Relaxed crystal structures

Lu2NiO4 (Pbam), relaxed in r2SCAN+U:
{"group": "Pbam", "cell": {"a": 5.547, "b": 8.957, "c": 3.256}, "sites": [["Ni", "2a", 0, 0, 0], ["Lu", "4h", 0.0919, 0.3227, 0.5], ["O", "4h", 0.2521, 0.0479, 0.5], ["O", "4g", 0.3725, 0.2905, 0]]}

Lu2NiO4 (Cmc21), relaxed in r2SCAN+U:
{"group": "Cmc2_1", "cell": {"a": 3.13, "b": 10.025, "c": 10.414}, "sites": [["Lu", "4a", 0, 0.3826, 0.255], ["Lu", "4a", 0, 0.1356, 0.0559], ["Ni", "4a", 0, 0.1262, 0.4163], ["O", "4a", 0, 0.0346, 0.2398], ["O", "4a", 0, 0.5116, 0.9678], ["O", "4a", 0, 0.7867, 0.106], ["O", "4a", 0, 0.7641, 0.368]]}

Lu2NiO4 (Pnma), relaxed in r2SCAN+U:
{"group": "Pnma", "cell": {"a": 10.127, "b": 3.144, "c": 10.24}, "sites": [["Lu", "4c", 0.1039, 0.25, 0.5989], ["Lu", "4c", 0.134, 0.75, 0.9179], ["Ni", "4c", 0.1419, 0.25, 0.2107], ["O", "4c", 0.975, 0.25, 0.8831], ["O", "4c", 0.2223, 0.25, 0.7753], ["O", "4c", 0.2466, 0.25, 0.0387], ["O", "4c", 0.0377, 0.25, 0.3826]]}

Lu2NiO4 (P-1), relaxed in r2SCAN+U:
{"group": "P-1", "cell": {"a": 5.526, "b": 5.526, "c": 29.708, "alpha": 91.78, "beta": 86.45, "gamma": 120.01}, "sites": [["Lu", "2i", 0.3295, 0.6667, 0.0116], ["Lu", "2i", 0.9755, 0, 0.0735], ["Lu", "2i", 0.6345, 0.3334, 0.0967], ["Lu", "2i", 0.2807, 0.6668, 0.1583], ["Lu", "2i", 0.9394, 0.0001, 0.1822], ["Lu", "2i", 0.5861, 0.3335, 0.242], ["Lu", "2i", 0.2444, 0.6668, 0.2675], ["Lu", "2i", 0.889, 0.0002, 0.3337], ["Lu", "2i", 0.5512, 0.3335, 0.3471], ["Ni", "2i", 0.1819, -0.0134, 0.4231], ["Ni", "2i", 0.8719, 0.3359, 0.4232], ["Ni", "2i", 0.5227, 0.677, 0.423], ["Ni", "1f", 0.5, 0, 0.5], ["Ni", "2i", 0.1716, 0.3337, 0.5], ["O", "2i", 0.3566, 0.3335, 0.0426], ["O", "2i", 0.6524, 0.0373, 0.0426], ["O", "2i", 0.9486, 0.6293, 0.0426], ["O", "2i", 0.2535, 0.0011, 0.1278], ["O", "2i", 0.9564, 0.2949, 0.1278], ["O", "2i", 0.6626, 0.7041, 0.1278], ["O", "2i", 0.9676, 0.6655, 0.2124], ["O", "2i", 0.264, 0.3731, 0.2124], ["O", "2i", 0.5564, 0.9619, 0.2124], ["O", "2i", 0.8635, 0.3226, 0.297], ["O", "2i", 0.5787, 0.6399, 0.297], ["O", "2i", 0.2613, 0.0379, 0.297], ["O", "2i", 0.5677, 0.0159, 0.3854], ["O", "2i", 0.8557, 0.6808, 0.3854], ["O", "2i", 0.1914, 0.3034, 0.3855], ["O", "2i", 0.8452, 0.0008, 0.4628], ["O", "2i", 0.1796, 0.6658, 0.4607], ["O", "2i", 0.5144, 0.3342, 0.4614]]}

Lu2NiO4 (P-1), relaxed in r2SCAN+U:
{"group": "P-1", "cell": {"a": 5.715, "b": 5.933, "c": 20.805, "alpha": 85.69, "beta": 86.01, "gamma": 90.07}, "sites": [["Lu", "2i", 0.9882, 0.7837, 0.0561], ["Lu", "2i", 0.4837, 0.2841, 0.0561], ["Lu", "2i", 0.9602, 0.215, 0.1387], ["Lu", "2i", 0.4695, 0.7158, 0.1385], ["Lu", "2i", 0.4289, 0.2828, 0.2532], ["Lu", "2i", 0.9421, 0.7818, 0.2531], ["Lu", "2i", 0.4135, 0.7109, 0.3325], ["Lu", "2i", 0.9173, 0.2099, 0.3327], ["Ni", "2i", 0.1256, 0.8862, 0.4428], ["Ni", "2i", 0.1472, 0.388, 0.4431], ["Ni", "2i", 0.6437, 0.8911, 0.4534], ["Ni", "2i", 0.6359, 0.3878, 0.4553], ["O", "2i", 0.642, 0.6449, 0.0399], ["O", "2i", 0.8377, 0.1447, 0.0401], ["O", "2i", 0.1825, 0.4987, 0.0974], ["O", "2i", 0.2682, -0.0011, 0.0973], ["O", "2i", 0.6054, 0.35, 0.1566], ["O", "2i", 0.8159, 0.8491, 0.1566], ["O", "2i", 0.0831, 0.1545, 0.234], ["O", "2i", 0.2988, 0.6572, 0.2337], ["O", "2i", 0.6352, 0.0005, 0.2954], ["O", "2i", 0.7137, 0.5002, 0.2965], ["O", "2i", 0.092, 0.8839, 0.3455], ["O", "2i", 0.229, 0.3874, 0.3442], ["O", "2i", 0.3987, 0.6471, 0.4441], ["O", "2i", 0.8812, 0.1466, 0.4446], ["O", "2i", 0.8788, 0.6324, 0.4569], ["O", "2i", 0.3933, 0.1312, 0.4506]]}

Lu2NiO4 (P-1), relaxed in r2SCAN+U:
{"group": "P-1", "cell": {"a": 5.538, "b": 5.493, "c": 10.124, "alpha": 95.91, "beta": 79.49, "gamma": 118.77}, "sites": [["Lu", "2i", 0.3187, 0.6706, 0.0405], ["Lu", "2i", 0.9256, 0.0064, 0.2304], ["Lu", "2i", 0.572, 0.3438, 0.275], ["Ni", "1f", 0.5, 0, 0.5], ["Ni", "2i", 0.1245, 0.3125, 0.5087], ["O", "2i", 0.3203, 0.3289, 0.1255], ["O", "2i", 0.6341, 0.0405, 0.1247], ["O", "2i", 0.9186, 0.6371, 0.1252], ["O", "2i", 0.1956, 0.0225, 0.3824], ["O", "2i", 0.8524, 0.3119, 0.3918], ["O", "2i", 0.5918, 0.7038, 0.3857]]}

Lu2NiO4 (Pnma), relaxed in r2SCAN+U:
{"group": "Pnma", "cell": {"a": 9.478, "b": 3.156, "c": 10.993}, "sites": [["Lu", "4c", 0.7475, 0.25, 0.6569], ["Lu", "4c", 0.4048, 0.25, 0.1091], ["Ni", "4c", 0.4464, 0.25, 0.6107], ["O", "4c", 0.2016, 0.25, 0.1974], ["O", "4c", 0.128, 0.25, 0.4616], ["O", "4c", 0.5412, 0.25, 0.7737], ["O", "4c", 0.4042, 0.25, 0.4282]]}

Lu2NiO4 (P21), relaxed in r2SCAN+U:
{"group": "P2_1", "cell": {"a": 6.174, "b": 10.235, "c": 5.386, "beta": 73.88}, "sites": [["Lu", "2a", 0.8081, 0.252, 0.7654], ["Lu", "2a", 0.3086, 0.2416, 0.7637], ["Lu", "2a", 0.9376, 0.0612, 0.2656], ["Ni", "2a", 0.4322, 0.0533, 0.2802], ["Ni", "2a", 0.9361, 0.4191, 0.256], ["Lu", "2a", 0.4397, 0.4166, 0.2438], ["O", "2a", 0.9855, 0.2445, 0.0646], ["O", "2a", 0.4845, 0.2236, 0.0665], ["O", "2a", 0.7437, 0.9709, 0.0301], ["O", "2a", 0.2434, 0.9713, 0.0277], ["O", "2a", 0.6116, 0.111, 0.5601], ["O", "2a", 0.1077, 0.1031, 0.5787], ["O", "2a", 0.6144, 0.3742, 0.5476], ["O", "2a", 0.1152, 0.3666, 0.5339]]}

Lu2NiO4 (P21/c), relaxed in r2SCAN+U:
{"group": "P2_1/c", "cell": {"a": 5.405, "b": 10.293, "c": 6.167, "beta": 106.02}, "sites": [["Lu", "4e", 0.2286, 0.2286, 0.3138], ["Lu", "4e", 0.2679, 0.5781, 0.5725], ["Ni", "4e", 0.255, 0.5625, 0.0603], ["O", "4e", 0.0138, 0.0162, 0.2553], ["O", "4e", 0.0701, 0.7384, 0.0078], ["O", "4e", 0.4352, 0.1234, 0.0968], ["O", "4e", 0.4424, 0.1122, 0.6109]]}

Lu2NiO4 (Pbca), relaxed in r2SCAN+U:
{"group": "Pbca", "cell": {"a": 10.329, "b": 10.264, "c": 6.19}, "sites": [["Lu", "8c", 0.8665, 0.2328, 0.3755], ["Lu", "8c", 0.879, 0.5736, 0.6318], ["Ni", "8c", 0.8822, 0.5661, 0.128], ["O", "8c", 0.7583, 0.0157, 0.379], ["O", "8c", 0.7841, 0.7386, 0.1227], ["O", "8c", 0.9754, 0.1221, 0.1193], ["O", "8c", 0.9668, 0.1138, 0.6279]]}

Lu2NiO4 (P21/c), relaxed in r2SCAN+U:
{"group": "P2_1/c", "cell": {"a": 6.151, "b": 10.275, "c": 10.402, "beta": 89.77}, "sites": [["Lu", "4e", 0.1286, 0.5792, 0.1066], ["Ni", "4e", 0.6295, 0.5814, 0.1052], ["Ni", "4e", 0.1228, 0.2072, 0.1447], ["Lu", "4e", 0.616, 0.2184, 0.1398], ["Lu", "4e", 0.3725, 0.9229, 0.1363], ["Lu", "4e", 0.8742, 0.9045, 0.1293], ["O", "4e", 0.128, 0.8853, 0.9746], ["O", "4e", 0.6257, 0.8879, 0.974], ["O", "4e", 0.1283, 0.7695, 0.2183], ["O", "4e", 0.63, 0.7622, 0.2113], ["O", "4e", 0.1226, 0.0331, 0.2425], ["O", "4e", 0.6255, 0.0262, 0.2438], ["O", "4e", 0.1249, 0.374, 0.0298], ["O", "4e", 0.6118, 0.3898, 0.0263]]}

Lu2NiO4 (P-1), relaxed in r2SCAN+U:
{"group": "P-1", "cell": {"a": 6.192, "b": 5.395, "c": 10.324, "alpha": 92.63, "beta": 98.71, "gamma": 73.87}, "sites": [["Lu", "1a", 0, 0, 0], ["Ni", "1d", 0.5, 0, 0], ["Ni", "2i", 0.9011, 0.5365, 0.138], ["Lu", "2i", 0.4096, 0.5195, 0.1472], ["Lu", "2i", 0.3311, 0.0156, 0.3434], ["Lu", "2i", 0.8278, 0.0192, 0.3283], ["Lu", "1g", 0, 0.5, 0.5], ["Ni", "1h", 0.5, 0.5, 0.5], ["O", "2i", 0.1944, 0.2855, 0.0474], ["O", "2i", 0.694, 0.276, 0.0569], ["O", "2i", 0.097, 0.8092, 0.193], ["O", "2i", 0.5927, 0.8258, 0.1855], ["O", "2i", 0.9998, 0.3181, 0.3042], ["O", "2i", 0.5028, 0.3147, 0.3242], ["O", "2i", 0.1649, 0.7945, 0.4589], ["O", "2i", 0.6662, 0.7865, 0.455]]}

Lu2NiO4 (Cccm), relaxed in r2SCAN+U:
{"group": "Cccm", "cell": {"a": 6.346, "b": 8.763, "c": 6.574}, "sites": [["Lu", "4a", 0, 0, 0.25], ["Lu", "4e", 0.25, 0.25, 0], ["Ni", "4f", 0.25, 0.75, 0], ["O", "8h", 0, 0.247, 0.25], ["O", "8l", 0.2245, 0.9958, 0]]}

Lu2MnO4 (Cccm), relaxed in r2SCAN+U:
{"group": "Cccm", "cell": {"a": 6.474, "b": 9.034, "c": 6.608}, "sites": [["Lu", "4a", 0, 0, 0.25], ["Lu", "4e", 0.25, 0.25, 0], ["Mn", "4f", 0.25, 0.75, 0], ["O", "8h", 0, 0.2421, 0.25], ["O", "8l", 0.2196, 1.0065, 0]]}

Lu2NiO4 (P21/c), relaxed in r2SCAN+U:
{"group": "P2_1/c", "cell": {"a": 8.121, "b": 5.499, "c": 7.879, "beta": 101.13}, "sites": [["Lu", "4e", 0.0488, 0.2494, 0.4011], ["Lu", "4e", 0.3914, 0.7496, 0.5392], ["Ni", "4e", 0.3192, 0.2484, 0.6922], ["O", "4e", 0.09, 0.0803, 0.1671], ["O", "4e", 0.1761, 0.5486, 0.0742], ["O", "4e", 0.3275, 0.119, 0.9429], ["O", "4e", 0.455, 0.564, 0.8074]]}

Lu2MnO4 (Pbca), relaxed in r2SCAN+U:
{"group": "Pbca", "cell": {"a": 10.528, "b": 10.446, "c": 6.262}, "sites": [["Lu", "8c", 0.8672, 0.2317, 0.3758], ["Lu", "8c", 0.8796, 0.5728, 0.6284], ["Mn", "8c", 0.881, 0.5702, 0.1259], ["O", "8c", 0.7615, 0.0194, 0.3768], ["O", "8c", 0.7789, 0.746, 0.1242], ["O", "8c", 0.9716, 0.121, 0.1127], ["O", "8c", 0.9709, 0.1194, 0.6335]]}

Lu2MnO4 (P21/c), relaxed in r2SCAN+U:
{"group": "P2_1/c", "cell": {"a": 8.299, "b": 5.554, "c": 8.089, "beta": 101.07}, "sites": [["Lu", "4e", 0.0389, 0.2482, 0.4029], ["Lu", "4e", 0.3937, 0.7517, 0.5341], ["Mn", "4e", 0.3129, 0.2488, 0.6966], ["O", "4e", 0.0724, 0.0937, 0.1663], ["O", "4e", 0.1763, 0.5576, 0.0592], ["O", "4e", 0.3251, 0.1089, 0.9456], ["O", "4e", 0.4538, 0.5681, 0.8112]]}
